Relaxed structures: I41/amd LuPO4(100) on P42/mnm TiO2(110)

1 cell of LuPO4(100) on 2 of TiO2(110), with [001] along [001]; the film is strained by +0.0% and −3.3% in the plane and +0.7% along its normal. The learned potential PET-MAD placed the film on the substrate, for up to three pairs of terminations. DFT then relaxed up to 6 Å on each side of the interface, with the rest of the substrate held and the rest of the film rigid, and the same atoms of each slab alone.

The strained slab of I41/amd LuPO4(100) alone (12 Lu, 48 O and 12 P atoms), relaxed in r2SCAN+rVV10:
72
Lattice="5.9148 0 0 0 6.4877 0 0 0 33.6" pbc="T T F"
O 2.662 0.572 7.161
O 2.082 3.816 7.161
P 1.652 0.572 8.271
O 0.618 1.728 8.261
O 4.125 2.66 8.261
P 3.092 3.816 8.271
O 4.125 4.971 8.261
O 0.618 5.904 8.261
Lu 4.53 0.572 8.423
Lu 0.214 3.816 8.423
O 2.524 0.572 9.567
O 2.219 3.816 9.567
O 5.085 0.572 10.533
O 5.574 3.815 10.534
P 0.127 0.572 11.735
Lu 3.076 0.571 11.725
O 1.106 1.75 11.734
O 3.638 2.637 11.734
Lu 1.668 3.816 11.725
P 4.617 3.815 11.735
O 3.638 4.993 11.734
O 1.105 5.881 11.734
O 5.102 0.572 12.937
O 5.557 3.815 12.937
O 2.599 0.569 13.909
O 2.144 3.817 13.909
P 1.657 0.571 15.112
Lu 4.604 0.572 15.112
O 0.672 1.738 15.111
O 4.071 2.648 15.112
Lu 0.139 3.815 15.112
P 3.087 3.816 15.112
O 4.072 4.982 15.112
O 0.67 5.894 15.114
O 2.599 0.571 16.314
O 2.144 3.816 16.314
O 5.102 0.573 17.287
O 5.556 3.813 17.287
P 0.13 0.572 18.489
Lu 3.096 0.571 18.489
O 1.115 1.738 18.489
O 3.627 2.65 18.491
Lu 1.647 3.815 18.489
P 4.614 3.815 18.489
O 3.63 4.982 18.488
O 1.114 5.892 18.489
O 5.102 0.572 19.692
O 5.557 3.815 19.692
O 2.599 0.569 20.664
O 2.144 3.817 20.664
P 1.669 0.572 21.871
Lu 4.631 0.573 21.898
O 0.693 1.746 21.87
O 4.05 2.64 21.871
Lu 0.114 3.817 21.897
P 3.075 3.815 21.872
O 4.05 4.99 21.875
O 0.693 5.885 21.875
O 2.61 0.574 23.078
O 2.131 3.812 23.077
O 5.187 0.573 24.07
O 5.473 3.812 24.072
Lu 3.167 0.573 25.214
Lu 1.577 3.816 25.216
P 0.131 0.571 25.372
O 1.159 1.726 25.385
O 3.584 2.66 25.384
P 4.612 3.815 25.371
O 3.584 4.969 25.378
O 1.159 5.904 25.38
O 5.04 0.569 26.485
O 5.616 3.818 26.485
